Relaxed crystal structures

NdOF (R-3m), relaxed in r2SCAN:
{"group": "R-3m", "cell": {"a": 3.966, "c": 19.727}, "sites": [["Nd", "6c", 0, 0, 0.242], ["O", "6c", 0, 0, 0.1217], ["F", "6c", 0, 0, 0.3699]]}

NdZnON (P63mc), relaxed in r2SCAN:
{"group": "P6_3mc", "cell": {"a": 3.769, "c": 11.76}, "sites": [["Nd", "2a", 0, 0, 0], ["O", "2b", "1/3", "2/3", 0.1083], ["Zn", "2b", "1/3", "2/3", 0.2603], ["N", "2b", "1/3", "2/3", 0.4112]]}

Nd2AlO3N (I4mm), relaxed in r2SCAN:
{"group": "I4mm", "cell": {"a": 3.711, "c": 12.528}, "sites": [["Al", "2a", 0, 0, 0], ["Nd", "2a", 0, 0, 0.3497], ["Nd", "2a", 0, 0, 0.6378], ["N", "2a", 0, 0, 0.1609], ["O", "2a", 0, 0, 0.8287], ["O", "4b", 0, 0.5, 0.9881]]}

LiNdO2 (Pnma), relaxed in r2SCAN:
{"group": "Pnma", "cell": {"a": 11.731, "b": 3.532, "c": 5.372}, "sites": [["Nd", "4c", 0.1407, 0.25, 1.0449], ["O", "4c", 0.8033, 0.25, 0.2108], ["O", "4c", 0.9727, 0.25, 0.7526], ["Li", "4c", 0.9384, 0.25, 0.4047]]}

Nd2O2(CN2) (P63/mmc), relaxed in r2SCAN:
{"group": "P6_3/mmc", "cell": {"a": 3.901, "c": 16.681}, "sites": [["Nd", "4f", "1/3", "2/3", 0.0903], ["O", "4f", "1/3", "2/3", 0.9483], ["C", "2b", 0, 0, 0.25], ["N", "4e", 0, 0, 0.1764]]}

NdBeON (P63mc), relaxed in r2SCAN:
{"group": "P6_3mc", "cell": {"a": 3.752, "c": 10.629}, "sites": [["Nd", "2a", 0, 0, 0], ["O", "2b", "1/3", "2/3", 0.1242], ["Be", "2b", "1/3", "2/3", 0.2608], ["N", "2b", "1/3", "2/3", 0.4017]]}

NdCuO2 (P63/mmc), relaxed in r2SCAN:
{"group": "P6_3/mmc", "cell": {"a": 3.745, "c": 22.665}, "sites": [["Cu", "2a", 0, 0, 0], ["Cu", "2c", "1/3", "2/3", 0.25], ["Nd", "4f", "1/3", "2/3", 0.625], ["O", "4e", 0, 0, 0.0794], ["O", "4f", "1/3", "2/3", 0.1706]]}
